Relaxed point defects in GeAs4Se8 (F-43m)

Each is one defect in a periodic cell, named by the atoms that it adds and removes. Nearby atoms may have rearranged, and its site needn't be the most stable one. Unless it was free, the lattice is the bulk crystal's, which may come from another functional.

One Se vacancy (As16Ge4Se31, charge +2), relaxed in r2SCAN:
51
Lattice="0 11.0619 0 -11.0619 0 0 0 0 11.0619" pbc="T T T"
Ge -5.575 5.485 0.089
As -6.875 1.209 1.226
As -9.854 4.183 1.228
Se -4.214 1.364 1.347
Se -1.311 4.243 1.318
Se -9.696 6.844 1.347
Se -6.817 9.749 1.319
Se -9.698 1.361 1.394
Se -6.973 4.087 1.38
As -1.122 6.848 1.363
Se -1.337 9.72 1.393
As -4.215 9.938 1.364
Se -4.197 6.864 1.586
As -6.965 4.092 4.034
As -4.45 6.612 3.989
Se -6.988 1.377 4.073
Se -9.684 4.072 4.074
Se -4.334 4.098 4.098
Se -6.963 6.726 4.098
As -9.826 1.237 4.195
Se -1.261 6.915 4.182
Se -9.732 9.784 4.249
Se -4.146 9.799 4.181
Se -1.277 1.328 4.251
As -1.211 9.847 4.382
Ge -5.584 0.082 5.45
Ge -10.98 5.476 5.452
As -4.523 3.968 6.612
As -7.092 6.537 6.611
Se -7.028 4.033 6.735
Se -9.683 1.377 6.849
As -1.113 1.374 6.846
Se -4.199 1.584 6.833
Se -9.476 6.861 6.833
As -9.682 9.946 6.843
Se -1.261 4.201 6.879
Se -6.859 9.801 6.877
Se -1.223 9.836 6.911
Se -1.373 1.395 9.702
Se -9.661 9.685 9.702
Se -6.812 1.308 9.761
Se -9.754 4.247 9.763
As -1.237 4.374 9.823
Se -1.235 6.889 9.811
As -6.687 9.825 9.823
Se -4.17 9.825 9.811
As -4.233 1.353 9.927
Se -4.149 4.162 9.851
As -9.704 6.825 9.927
Se -6.899 6.911 9.852
Ge -0.018 11.038 11.011

One Se vacancy (As16Ge4Se31, charge -2), relaxed in r2SCAN:
51
Lattice="0 11.0619 0 -11.0619 0 0 0 0 11.0619" pbc="T T T"
As -6.729 1.127 1.238
As -9.949 4.268 1.206
As -1.292 6.79 1.234
As -4.235 9.74 1.234
Se -4.199 1.276 1.278
Se -1.355 4.219 1.317
Se -9.773 6.836 1.276
Se -6.821 9.703 1.303
Se -1.37 9.674 1.312
Se -9.743 1.362 1.352
Se -6.8 4.216 1.353
Se -4.114 6.937 1.872
As -6.75 4.31 3.82
Se -6.84 1.279 4.169
Se -1.253 1.327 4.236
Se -9.779 4.194 4.208
Se -6.774 6.79 4.22
Se -1.36 6.967 4.197
Se -4.069 9.705 4.177
Se -9.708 9.825 4.241
As -9.777 1.318 4.333
Se -4.272 4.312 4.283
As -4.171 6.892 4.346
As -1.209 9.81 4.264
Ge -5.432 0.001 5.583
Ge -11.056 5.609 5.622
As -6.683 6.369 6.733
Se -9.716 1.346 6.836
As -1.314 1.252 6.822
Se -7.055 4.008 6.826
As -4.733 4.563 6.76
Se -1.255 9.786 6.846
As -9.745 9.851 6.829
Se -4.021 1.387 6.892
Se -9.698 7.034 6.909
Se -6.75 9.626 6.929
Se -1.474 4.319 6.952
Se -1.368 1.349 9.636
Se -9.694 9.709 9.643
Se -6.756 1.273 9.745
Se -4.126 3.854 9.711
Se -9.783 4.284 9.736
As -1.388 4.377 9.658
Se -7.196 6.913 9.698
As -6.694 9.708 9.691
As -4.208 1.319 9.775
As -9.703 6.816 9.785
Se -1.602 6.822 9.795
Se -4.233 9.47 9.79
Ge -11.06 0.004 11.005
Ge -5.331 5.704 11.043

One Se vacancy (As16Ge4Se31, charge +1, atomic moments summing to 0.5 μB), loosely relaxed in r2SCAN:
51
Lattice="0 11.0619 0 -11.0619 0 0 0 0 11.0619" pbc="T T T"
Ge -5.493 5.564 0.111
As -6.852 1.188 1.223
As -9.874 4.207 1.223
Se -4.225 1.339 1.346
Se -6.947 4.112 1.348
Se -1.328 4.244 1.307
Se -9.721 6.833 1.346
Se -6.815 9.732 1.307
Se -9.708 1.35 1.385
As -1.188 6.847 1.352
Se -1.352 9.705 1.382
As -4.214 9.871 1.353
Se -4.202 6.858 1.678
As -6.955 4.105 3.958
Se -6.969 1.366 4.068
Se -9.695 4.092 4.068
Se -4.316 4.134 4.1
Se -6.927 6.745 4.1
As -9.837 1.226 4.178
Se -1.289 1.316 4.242
Se -1.301 6.91 4.198
Se -9.744 9.773 4.242
Se -4.151 9.759 4.198
As -4.441 6.62 4.31
As -1.242 9.818 4.395
Ge -5.54 0.113 5.481
Ge -10.949 5.521 5.482
As -4.545 4.085 6.574
As -6.977 6.515 6.574
Se -7.017 4.043 6.723
Se -9.691 1.37 6.826
As -1.129 1.375 6.831
Se -4.179 1.604 6.834
Se -9.457 6.882 6.834
As -9.683 9.932 6.829
Se -1.264 4.202 6.865
Se -6.859 9.798 6.864
Se -1.232 9.828 6.915
Se -1.378 1.379 9.688
Se -9.678 9.681 9.689
Se -6.804 1.291 9.757
Se -4.16 4.136 9.828
Se -9.769 4.255 9.757
As -1.269 4.39 9.799
Se -6.923 6.899 9.83
Se -1.271 6.893 9.808
As -6.669 9.792 9.8
Se -4.165 9.788 9.808
As -4.24 1.363 9.918
As -9.694 6.818 9.918
Ge -0.026 11.032 11.004

One As vacancy (As15Ge4Se32, charge -3), loosely relaxed in r2SCAN:
51
Lattice="0 11.0619 0 -11.0619 0 0 0 0 11.0619" pbc="T T T"
Ge -5.594 5.465 0.025
As -6.797 1.349 1.331
Se -4.233 1.331 1.321
Se -1.29 4.214 1.344
As -9.709 4.264 1.335
As -1.233 6.743 1.34
Se -9.725 6.828 1.322
Se -6.844 9.769 1.344
As -4.315 9.825 1.34
Se -9.688 1.369 1.4
Se -4.219 6.838 1.408
Se -1.336 9.725 1.368
Se -6.914 4.143 1.474
Se -6.941 1.498 4.122
Se -9.556 4.118 4.114
Se -1.285 6.882 4.139
Se -4.172 9.775 4.145
Se -1.285 1.325 4.225
Se -4.207 4.199 4.199
As -4.446 6.615 4.21
Se -6.861 6.852 4.2
Se -9.737 9.77 4.225
As -9.719 1.325 4.262
As -1.247 9.821 4.304
Ge -10.984 5.454 5.446
Ge -5.603 0.072 5.456
As -4.445 4.211 6.62
As -6.848 6.617 6.618
As -1.24 1.345 6.745
As -9.724 9.813 6.747
Se -9.728 1.329 6.812
Se -4.281 6.777 6.763
Se -1.288 9.771 6.83
Se -4.213 1.376 6.89
Se -1.256 4.138 6.881
Se -6.868 4.194 6.91
Se -9.685 6.847 6.887
Se -6.917 9.799 6.891
Se -1.375 1.368 9.718
Se -9.693 9.683 9.717
Se -6.828 1.343 9.763
As -4.323 1.324 9.814
Se -4.144 4.117 9.786
Se -9.714 4.23 9.76
As -1.222 4.303 9.831
As -9.738 6.734 9.814
Se -1.281 6.82 9.773
Se -6.941 6.914 9.784
As -6.754 9.833 9.83
Se -4.239 9.779 9.777
Ge -11.051 0.007 11.048

One As vacancy (As15Ge4Se32, charge -2, atomic moments summing to 0.7 μB), loosely relaxed in r2SCAN:
51
Lattice="0 11.0619 0 -11.0619 0 0 0 0 11.0619" pbc="T T T"
Ge -5.593 5.466 0.046
As -6.806 1.342 1.327
Se -4.236 1.329 1.301
Se -1.282 4.224 1.341
As -9.713 4.253 1.328
Se -9.728 6.823 1.299
As -1.228 6.763 1.335
Se -6.834 9.775 1.341
As -4.295 9.83 1.334
Se -9.689 1.368 1.405
Se -4.213 6.844 1.435
Se -1.336 9.723 1.372
Se -6.9 4.156 1.509
Se -6.937 1.479 4.117
Se -9.574 4.122 4.115
Se -1.271 1.329 4.231
Se -4.201 4.207 4.22
As -4.456 6.605 4.207
Se -6.853 6.868 4.22
Se -1.318 6.894 4.155
Se -4.16 9.742 4.16
Se -9.73 9.785 4.23
As -9.728 1.322 4.255
As -1.234 9.828 4.286
Ge -5.605 0.059 5.446
Ge -10.999 5.452 5.44
As -4.451 4.2 6.636
As -6.861 6.616 6.637
Se -4.275 6.783 6.724
Se -9.74 1.317 6.815
As -1.241 1.33 6.757
As -9.735 9.813 6.758
Se -1.283 9.775 6.828
Se -4.214 1.403 6.863
Se -6.879 4.185 6.907
Se -1.312 4.156 6.865
Se -9.659 6.844 6.861
Se -6.898 9.744 6.871
Se -1.377 1.369 9.715
Se -9.69 9.681 9.714
Se -6.819 1.329 9.767
As -4.305 1.323 9.81
Se -4.145 4.142 9.784
Se -9.728 4.239 9.764
As -1.228 4.29 9.839
As -9.737 6.752 9.808
Se -1.259 6.815 9.778
Se -6.916 6.913 9.782
As -6.766 9.827 9.838
Se -4.242 9.798 9.78
Ge -11.051 0.008 11.047

One Ge vacancy (As16Ge3Se32, charge -4), loosely relaxed in r2SCAN:
51
Lattice="0 11.0619 0 -11.0619 0 0 0 0 11.0619" pbc="T T T"
As -7.022 1.216 1.226
As -9.848 4.047 1.226
As -1.215 7.045 1.214
As -4.034 9.849 1.209
Se -4.015 1.271 1.267
Se -1.277 3.995 1.274
Se -9.792 7.039 1.263
Se -7.055 9.781 1.277
Se -9.63 1.424 1.418
Se -6.867 4.196 1.37
Se -4.186 6.88 1.4
Se -1.393 9.662 1.39
Se -1.264 1.268 4.009
Se -9.79 9.796 4.02
As -1.212 9.848 4.034
As -9.851 1.211 4.073
Se -6.906 1.39 4.205
Se -9.673 4.155 4.205
Se -4.219 4.229 4.216
As -6.8 4.261 4.25
Se -6.831 6.842 4.217
Se -1.398 6.88 4.181
Se -4.183 9.665 4.178
As -4.271 6.791 4.268
Ge -5.517 0.007 5.514
Ge -11.054 5.545 5.515
Se -6.843 4.218 6.84
As -4.258 4.26 6.801
As -6.802 6.802 6.802
Se -4.219 6.843 6.831
Se -4.213 1.39 6.909
Se -1.37 4.198 6.865
Se -9.672 6.849 6.909
Se -6.866 9.692 6.865
As -1.223 1.22 7.023
Se -9.789 1.272 6.995
As -9.842 9.839 7.018
Se -1.278 9.784 7.053
Se -1.419 1.425 9.627
Se -9.634 9.642 9.632
Se -4.211 4.153 9.669
Se -6.908 6.85 9.667
As -4.083 1.207 9.849
Se -6.995 1.271 9.788
As -1.224 4.045 9.842
Se -9.791 4.071 9.79
As -9.85 6.979 9.845
Se -1.266 7.041 9.789
As -7.019 9.837 9.84
Se -4.024 9.79 9.784
Ge -5.516 5.545 11.053

One Ge vacancy (As16Ge3Se32, charge -3, atomic moments summing to 0.7 μB), loosely relaxed in r2SCAN:
51
Lattice="0 11.0619 0 -11.0619 0 0 0 0 11.0619" pbc="T T T"
Ge -5.524 5.537 0
As -7.011 1.222 1.245
As -9.843 4.055 1.245
As -1.238 7.024 1.245
As -4.053 9.825 1.243
Se -4.018 1.253 1.263
Se -1.269 4 1.27
Se -9.807 7.038 1.263
Se -7.05 9.791 1.271
Se -9.616 1.44 1.414
Se -6.87 4.193 1.38
Se -4.181 6.884 1.385
Se -1.418 9.638 1.412
Se -1.265 1.257 4.018
Se -9.8 9.793 4.028
As -9.847 1.213 4.076
As -1.234 9.826 4.055
Se -6.896 1.388 4.201
Se -9.676 4.164 4.198
Se -4.229 4.246 4.221
As -6.8 4.26 4.243
Se -6.816 6.832 4.221
Se -1.387 6.885 4.177
Se -4.176 9.677 4.175
As -4.257 6.805 4.255
Ge -5.518 0.006 5.52
Ge -11.057 5.542 5.52
Se -6.831 4.231 6.825
As -4.252 4.262 6.79
As -6.801 6.809 6.79
Se -4.229 6.833 6.811
Se -4.213 1.387 6.916
Se -1.377 4.202 6.87
Se -9.675 6.847 6.915
Se -6.861 9.685 6.868
As -1.232 1.228 6.983
Se -9.795 1.266 6.974
As -9.834 9.83 6.978
Se -1.265 9.796 7.042
Se -1.428 1.443 9.609
Se -9.617 9.631 9.614
Se -4.22 4.151 9.667
Se -6.913 6.839 9.667
Se -6.974 1.267 9.792
Se -9.794 4.091 9.791
As -1.232 4.055 9.842
Se -1.259 7.05 9.803
As -7.007 9.828 9.838
Se -4.016 9.802 9.802
As -4.082 1.209 9.856
As -9.853 6.981 9.854

One interstitial Se atom (As16Ge4Se33, charge -2), loosely relaxed in r2SCAN:
53
Lattice="0 11.0619 0 -11.0619 0 0 0 0 11.0619" pbc="T T T"
Ge -10.952 10.974 0.105
As -9.52 4.254 1.238
Se -6.802 9.745 1.245
As -6.635 1.167 1.255
Se -6.856 4.276 1.309
Se -9.735 6.803 1.322
Se -4.227 6.854 1.336
As -4.234 9.588 1.29
Se -9.58 1.301 1.418
As -1.14 6.665 1.357
Se -1.297 9.604 1.437
Se -1.071 4.086 1.488
Se -4.148 1.071 1.587
Se -4.05 9.325 4.01
Se -7.206 1.437 4.147
As -4.22 6.828 4.103
Se -6.761 6.89 4.131
Se -4.326 3.892 4.153
Se -9.688 4.124 4.237
Se -1.34 6.792 4.218
Se -1.558 1.202 4.311
As -9.738 1.295 4.295
As -6.856 4.144 4.251
Se -9.703 9.8 4.262
As -1.252 9.765 4.294
Ge -5.303 0.164 5.43
Ge -0.008 5.44 5.634
As -4.287 4.151 6.55
Se -4.173 6.912 6.623
As -6.654 6.983 6.588
Se -6.816 4.231 6.73
Se -9.726 1.298 6.828
As -1.35 1.28 6.766
Se -6.771 9.743 6.821
As -9.805 9.862 6.804
Se -1.396 4.058 6.94
Se -1.283 9.715 6.874
Se -9.74 6.829 7.008
Se -4.046 1.481 7.321
Se -4.666 5.068 9.261
As -6.632 9.884 9.628
As -9.981 6.74 9.73
Se -7.247 7.247 9.673
Se -4.2 9.536 9.682
Se -9.719 9.632 9.706
Se -1.245 1.299 9.806
Se -6.556 1.435 9.785
Se -9.58 4.207 9.834
As -4.042 1.143 9.936
Se -1.43 6.652 9.901
As -1.221 3.996 10.083
Se -3.694 3.604 10.796
Ge -5.913 5.959 11.052

One interstitial As atom (As17Ge4Se32, charge +5), loosely relaxed in r2SCAN:
53
Lattice="0 11.0619 0 -11.0619 0 0 0 0 11.0619" pbc="T T T"
Ge -5.545 5.622 0.136
Ge -10.968 11.053 0.137
As -2.724 2.809 0.382
As -6.956 1.15 1.196
As -9.588 4.422 1.187
As -1.107 7.016 1.179
As -4.387 9.631 1.193
Se -9.663 6.929 1.263
Se -6.898 9.699 1.284
Se -7.009 4.216 1.394
Se -1.315 9.589 1.393
Se -9.549 1.364 1.453
Se -4.171 7.044 1.45
Se -4.12 1.41 1.65
Se -1.43 4.106 1.81
Se -7.013 1.303 4.15
Se -9.677 4.159 4.097
Se -1.372 6.916 4.095
Se -6.88 6.841 4.241
Se -4.23 9.582 4.151
Se -9.753 9.712 4.242
As -9.729 1.197 4.348
Se -1.323 1.257 4.285
Se -4.272 4.21 4.285
As -6.896 4.278 4.305
As -4.334 6.868 4.349
As -1.254 9.695 4.307
Ge -10.942 5.653 5.432
Ge -5.664 10.931 5.474
As -1.186 1.106 6.707
As -4.424 4.347 6.707
As -6.867 6.823 6.747
As -9.77 9.727 6.748
Se -6.932 4.221 6.835
Se -1.312 9.661 6.834
Se -4.292 1.24 6.897
Se -9.739 1.256 6.852
Se -1.237 4.295 6.899
Se -4.275 6.856 6.852
Se -9.624 6.969 6.899
Se -6.992 9.604 6.912
As -4.54 0.989 9.337
As -0.936 4.599 9.306
Se -6.979 1.149 9.643
Se -9.54 4.451 9.604
Se -1.08 7.057 9.6
Se -4.384 9.612 9.641
Se -6.822 6.852 9.661
As -9.603 6.985 9.747
As -6.956 9.643 9.746
Se -9.74 9.774 9.661
Se -1.36 1.446 9.88
Se -4.089 4.17 9.88

One interstitial As atom (As17Ge4Se32, charge +3), relaxed in r2SCAN:
53
Lattice="0 11.0619 0 -11.0619 0 0 0 0 11.0619" pbc="T T T"
As -7.128 0.991 1.132
As -9.503 4.471 1.218
Se -9.639 6.919 1.249
As -4.509 9.577 1.2
Se -9.516 1.358 1.332
Se -4.33 1.393 1.345
Se -6.917 4.261 1.302
Se -1.252 4.406 1.332
As -1.125 6.809 1.3
Se -4.202 7.023 1.338
Se -6.976 9.587 1.252
As -1.992 1.304 1.355
Se -1.353 9.96 1.355
Se -6.971 1.321 4.222
Se -9.63 4.123 4.168
Se -4.196 4.256 4.241
Se -6.811 6.832 4.216
Se -1.351 6.897 4.163
Se -4.181 9.656 4.23
As -6.774 4.3 4.293
As -4.26 6.814 4.327
Se -9.766 9.738 4.257
Se -1.325 1.317 4.418
As -1.277 9.769 4.407
As -9.635 1.246 4.459
Ge -11.025 5.49 5.492
Ge -5.504 0.008 5.573
As -1.254 1.294 6.828
Se -6.823 4.204 6.834
As -4.24 4.299 6.795
As -6.782 6.742 6.767
Se -4.205 6.841 6.837
As -9.835 9.72 6.763
Se -9.708 1.273 6.905
Se -1.324 4.152 6.914
Se -9.675 6.884 6.906
Se -6.897 9.647 6.905
Se -1.317 9.706 6.896
Se -4.166 1.345 7.017
As -6.75 9.662 9.512
Se -6.927 6.94 9.589
Se -9.648 9.613 9.576
Se -6.893 1.27 9.668
As -4.445 1.266 9.748
Se -4.161 4.191 9.697
Se -9.694 4.284 9.716
As -9.788 6.775 9.651
Se -1.26 6.894 9.722
Se -4.248 9.738 9.718
As -1.226 4.415 9.811
Se -1.324 1.425 10
Ge -5.536 5.625 10.98
Ge -10.788 10.988 10.977

One interstitial As atom (As17Ge4Se32, charge +4, atomic moments summing to 0.7 μB), loosely relaxed in r2SCAN:
53
Lattice="0 11.0619 0 -11.0619 0 0 0 0 11.0619" pbc="T T T"
As -2.601 2.931 0.053
Ge -5.609 5.659 0.154
Ge -10.933 10.986 0.154
As -6.8 1.247 1.209
As -4.288 9.788 1.207
As -9.733 4.311 1.295
As -1.219 6.867 1.29
Se -6.837 9.758 1.306
Se -4.165 1.365 1.423
Se -7.008 4.223 1.422
Se -9.746 6.847 1.356
Se -1.308 9.585 1.421
Se -9.568 1.328 1.464
Se -4.205 7.026 1.463
Se -1.377 4.156 1.763
Se -6.994 1.323 4.13
Se -9.685 4.157 4.138
Se -1.376 6.911 4.138
Se -4.21 9.6 4.13
Se -1.313 1.255 4.241
Se -4.278 4.219 4.24
Se -6.87 6.851 4.22
Se -9.743 9.725 4.22
As -9.739 1.196 4.303
As -6.867 4.277 4.273
As -4.337 6.857 4.305
As -1.255 9.726 4.275
Ge -10.921 5.675 5.473
Ge -5.637 10.958 5.461
As -1.182 1.109 6.704
As -4.423 4.35 6.703
As -6.851 6.841 6.732
As -9.751 9.745 6.732
Se -9.737 1.266 6.837
Se -6.91 4.23 6.839
Se -4.267 6.857 6.837
Se -1.302 9.684 6.84
Se -4.272 1.26 6.883
Se -1.247 4.286 6.894
Se -6.97 9.625 6.889
Se -9.628 6.966 6.951
As -0.969 4.564 9.304
As -4.505 1.025 9.38
Se -6.923 1.225 9.674
Se -9.633 4.333 9.701
Se -6.939 6.922 9.72
Se -1.197 6.963 9.698
Se -9.671 9.655 9.72
Se -4.307 9.67 9.673
Se -1.233 1.207 9.759
Se -4.325 4.298 9.758
As -6.921 9.676 9.825
As -9.661 6.929 9.881

One interstitial As atom (As17Ge4Se32, charge +2, atomic moments summing to 0.6 μB), relaxed in r2SCAN:
53
Lattice="0 11.0619 0 -11.0619 0 0 0 0 11.0619" pbc="T T T"
As -7.13 1.08 1.157
As -9.521 4.425 1.223
As -4.471 9.629 1.23
As -1.938 1.272 1.335
Se -6.915 4.247 1.312
Se -1.259 4.392 1.325
As -1.124 6.807 1.258
Se -9.653 6.904 1.251
Se -6.96 9.661 1.261
Se -9.526 1.396 1.373
Se -4.305 1.357 1.363
Se -4.183 6.998 1.35
Se -1.38 9.938 1.359
Se -6.981 1.342 4.23
Se -9.634 4.131 4.172
Se -4.2 4.26 4.244
Se -6.811 6.839 4.229
Se -1.357 6.9 4.162
Se -4.205 9.672 4.234
Se -9.794 9.759 4.189
As -6.789 4.304 4.301
As -4.256 6.814 4.317
As -9.66 1.249 4.412
Se -1.339 1.317 4.398
As -1.291 9.783 4.364
Ge -11.029 5.507 5.498
Ge -5.526 0.022 5.59
As -9.8 9.714 6.739
As -1.23 1.255 6.841
Se -6.814 4.215 6.84
As -4.226 4.298 6.8
As -6.775 6.755 6.782
Se -4.201 6.842 6.837
Se -9.722 1.262 6.893
Se -1.326 4.156 6.906
Se -9.67 6.885 6.915
Se -6.904 9.659 6.924
Se -1.297 9.717 6.879
Se -4.158 1.351 7.023
Se -9.584 9.508 9.5
Se -6.93 6.946 9.609
As -6.773 9.694 9.58
Se -6.925 1.278 9.703
Se -9.713 4.205 9.74
Se -4.165 4.182 9.702
As -9.775 6.74 9.67
Se -1.255 6.885 9.731
As -4.428 1.272 9.763
As -1.231 4.368 9.811
Se -4.225 9.764 9.761
Se -1.412 1.457 9.936
Ge -10.765 10.982 10.896
Ge -5.528 5.627 10.991

One interstitial Ge atom (As16Ge5Se32, charge +4), loosely relaxed in r2SCAN:
53
Lattice="0 11.0619 0 -11.0619 0 0 0 0 11.0619" pbc="T T T"
Ge -11.005 0.002 0.134
Ge -5.532 5.588 0.134
Ge -2.73 2.803 0.304
As -6.869 1.235 1.204
As -9.701 4.321 1.204
As -1.209 6.899 1.2
As -4.299 9.72 1.201
Se -9.737 6.857 1.303
Se -6.844 9.75 1.311
Se -6.995 4.211 1.403
Se -1.321 9.599 1.401
Se -9.589 1.352 1.462
Se -4.181 7.005 1.461
Se -4.168 1.361 1.615
Se -1.378 4.157 1.75
Se -7.001 1.314 4.131
Se -9.661 4.169 4.114
Se -1.363 6.934 4.114
Se -4.218 9.592 4.131
Se -6.867 6.851 4.239
Se -9.743 9.727 4.24
As -9.73 1.208 4.316
Se -1.299 1.269 4.258
Se -4.263 4.232 4.258
As -6.894 4.296 4.283
As -4.324 6.865 4.317
As -1.236 9.698 4.284
Ge -10.918 5.677 5.447
Ge -5.66 10.934 5.449
As -1.187 1.126 6.688
As -4.405 4.346 6.688
Se -9.742 1.272 6.843
Se -6.906 4.228 6.83
As -6.845 6.833 6.764
Se -4.26 6.852 6.843
As -9.76 9.75 6.764
Se -1.304 9.687 6.83
Se -4.287 1.244 6.872
Se -1.236 4.296 6.871
Se -9.619 6.974 6.923
Se -6.976 9.618 6.899
As -4.531 1 9.318
As -0.962 4.572 9.295
Se -9.578 4.404 9.644
Se -1.127 7.018 9.643
Se -6.961 1.17 9.658
Se -6.849 6.857 9.703
Se -4.363 9.632 9.657
Se -9.736 9.746 9.703
As -9.633 6.958 9.828
As -6.946 9.652 9.824
Se -1.378 1.418 9.855
Se -4.116 4.153 9.855

One interstitial Ge atom (As16Ge5Se32, charge +2), relaxed in r2SCAN:
53
Lattice="0 11.0619 0 -11.0619 0 0 0 0 11.0619" pbc="T T T"
As -7.087 1.114 1.222
As -9.639 4.41 1.223
As -1.234 6.775 1.228
Se -9.567 1.383 1.272
Se -6.934 4.218 1.331
Se -1.271 4.342 1.275
Se -9.705 6.881 1.25
Se -6.905 9.663 1.275
As -4.416 9.706 1.256
Se -1.276 9.885 1.316
Se -4.286 1.299 1.369
Se -4.195 6.941 1.362
Ge -1.805 1.283 1.639
Se -6.99 1.352 4.197
Se -9.682 4.142 4.169
Se -4.223 4.259 4.224
Se -6.824 6.838 4.219
Se -1.366 6.924 4.182
Se -4.2 9.674 4.199
Se -9.766 9.761 4.229
Se -1.359 1.307 4.327
As -6.794 4.292 4.269
As -4.284 6.807 4.286
As -9.776 1.279 4.384
As -1.251 9.727 4.384
Ge -5.525 0.041 5.533
Ge -11.034 5.542 5.52
Se -6.836 4.22 6.833
As -4.265 4.292 6.793
As -6.783 6.764 6.78
Se -4.222 6.842 6.823
As -9.731 9.75 6.754
Se -9.759 1.294 6.852
Se -1.337 4.19 6.925
Se -9.667 6.908 6.912
Se -6.896 9.69 6.902
Se -1.298 9.698 6.884
As -1.298 1.195 6.954
Se -4.184 1.353 6.998
Se -6.917 6.914 9.639
Se -9.596 9.604 9.591
As -6.732 9.728 9.641
Se -6.835 1.285 9.732
Se -1.259 1.424 9.745
Se -4.179 4.146 9.69
Se -9.708 4.259 9.71
As -1.212 4.369 9.697
As -9.751 6.768 9.711
Se -1.263 6.867 9.703
As -4.349 1.274 9.825
Se -4.21 9.758 9.765
Ge -10.846 11.02 10.893
Ge -5.533 5.562 11.021

One interstitial Ge atom (As16Ge5Se32, charge +1, atomic moments summing to 0.6 μB), loosely relaxed in r2SCAN:
53
Lattice="0 11.0619 0 -11.0619 0 0 0 0 11.0619" pbc="T T T"
As -7.052 1.183 1.244
As -9.654 4.363 1.204
As -1.229 6.762 1.244
Se -9.528 1.377 1.319
Se -6.922 4.205 1.33
Se -1.275 4.313 1.275
Se -9.713 6.876 1.262
Se -6.894 9.72 1.29
As -4.369 9.759 1.278
Se -1.289 9.83 1.299
Se -4.211 1.293 1.393
Se -4.178 6.912 1.376
Ge -1.702 1.242 1.666
Se -1.393 1.297 4.212
Se -7.017 1.353 4.21
Se -9.691 4.143 4.171
Se -4.222 4.253 4.222
Se -6.827 6.854 4.217
Se -1.375 6.906 4.165
Se -4.219 9.681 4.214
Se -9.787 9.775 4.195
As -6.801 4.299 4.271
As -4.288 6.798 4.283
As -9.794 1.271 4.358
As -1.273 9.772 4.352
Ge -11.037 5.55 5.519
Ge -5.554 0.039 5.562
Se -6.835 4.23 6.834
As -4.264 4.297 6.797
As -6.779 6.789 6.784
Se -4.217 6.854 6.825
As -9.741 9.759 6.754
Se -9.752 1.299 6.868
Se -1.337 4.197 6.916
Se -9.68 6.908 6.921
Se -6.909 9.69 6.918
Se -1.298 9.727 6.886
As -1.265 1.209 7.021
Se -4.205 1.357 7.02
Se -1.322 1.391 9.559
Se -9.573 9.532 9.552
Se -6.867 1.297 9.744
Se -4.176 4.147 9.694
Se -9.708 4.222 9.705
As -1.214 4.352 9.689
As -9.765 6.766 9.741
Se -6.923 6.913 9.662
Se -1.269 6.873 9.719
As -6.748 9.755 9.701
As -4.351 1.275 9.816
Se -4.199 9.777 9.784
Ge -10.842 11.013 10.845
Ge -5.529 5.562 11.029

Se in place of one Ge atom (As16Ge3Se33, charge +2), relaxed in r2SCAN:
52
Lattice="0 11.0619 0 -11.0619 0 0 0 0 11.0619" pbc="T T T"
Se -11.053 0.016 0.005
As -6.741 1.3 1.271
Se -4.233 1.314 1.303
Se -6.87 4.181 1.349
As -9.764 4.329 1.271
Se -1.31 4.253 1.309
Se -9.748 6.833 1.301
As -1.281 6.766 1.281
Se -6.815 9.752 1.313
As -4.302 9.783 1.282
Se -9.68 1.358 1.438
Se -4.17 6.89 1.402
Se -1.362 9.705 1.375
Se -6.933 1.367 4.166
Se -9.699 4.129 4.161
Se -4.226 4.229 4.223
Se -6.833 6.836 4.223
Se -1.403 6.888 4.166
Se -4.175 9.66 4.169
As -9.798 1.27 4.327
Se -1.315 1.313 4.255
As -6.778 4.28 4.259
As -4.294 6.769 4.286
Se -9.75 9.749 4.26
As -1.281 9.786 4.307
Ge -5.519 0.02 5.51
Ge -11.045 5.544 5.507
Se -9.745 1.321 6.822
As -1.277 1.291 6.768
Se -6.837 4.225 6.829
As -4.27 4.28 6.777
As -6.781 6.79 6.779
Se -4.227 6.836 6.828
Se -1.321 9.746 6.825
As -9.775 9.786 6.763
Se -4.173 1.367 6.926
Se -1.354 4.176 6.866
Se -9.7 6.89 6.926
Se -6.885 9.712 6.873
Se -6.799 1.327 9.734
Se -1.415 1.34 9.665
Se -4.162 4.131 9.693
Se -9.732 4.275 9.729
Se -1.308 6.826 9.743
Se -6.927 6.893 9.693
Se -9.72 9.653 9.698
Se -4.244 9.75 9.744
As -4.312 1.27 9.785
As -1.275 4.326 9.76
As -9.791 6.754 9.784
As -6.743 9.788 9.766
Ge -5.51 5.548 11.04

Se in place of one Ge atom (As16Ge3Se33, charge +1, atomic moments summing to 0.7 μB), loosely relaxed in r2SCAN:
52
Lattice="0 11.0619 0 -11.0619 0 0 0 0 11.0619" pbc="T T T"
As -6.765 1.295 1.264
Se -4.211 1.304 1.285
Se -6.88 4.178 1.344
Se -1.299 4.229 1.297
As -9.769 4.3 1.263
Se -9.758 6.847 1.286
As -1.268 6.769 1.27
Se -6.832 9.764 1.302
As -4.294 9.798 1.271
Se -4.17 6.89 1.39
Se -1.372 9.687 1.386
Se -9.64 1.402 1.523
Se -1.295 1.301 4.223
Se -6.927 1.373 4.173
Se -9.692 4.136 4.168
Se -4.223 4.234 4.219
Se -6.828 6.839 4.219
Se -1.389 6.888 4.166
Se -4.175 9.675 4.169
Se -9.762 9.768 4.232
As -9.799 1.269 4.314
As -6.783 4.277 4.259
As -4.283 6.781 4.277
As -1.27 9.799 4.295
Ge -5.522 0.023 5.515
Ge -11.041 5.543 5.511
As -1.268 1.288 6.783
Se -6.836 4.226 6.831
As -4.266 4.276 6.781
As -6.785 6.795 6.783
Se -4.223 6.839 6.825
As -9.781 9.798 6.78
Se -1.31 9.759 6.838
Se -9.763 1.303 6.871
Se -4.18 1.372 6.923
Se -1.346 4.175 6.88
Se -9.693 6.884 6.922
Se -6.889 9.719 6.884
Se -1.501 1.39 9.631
Se -4.17 4.138 9.686
Se -9.751 4.218 9.748
Se -6.922 6.887 9.687
Se -9.677 9.573 9.66
Se -6.853 1.309 9.754
As -4.303 1.269 9.787
As -1.265 4.297 9.764
As -9.794 6.76 9.787
Se -1.292 6.841 9.755
As -6.768 9.8 9.77
Se -4.227 9.769 9.755
Ge -5.513 5.546 11.038
Se -11.037 0.028 11.053
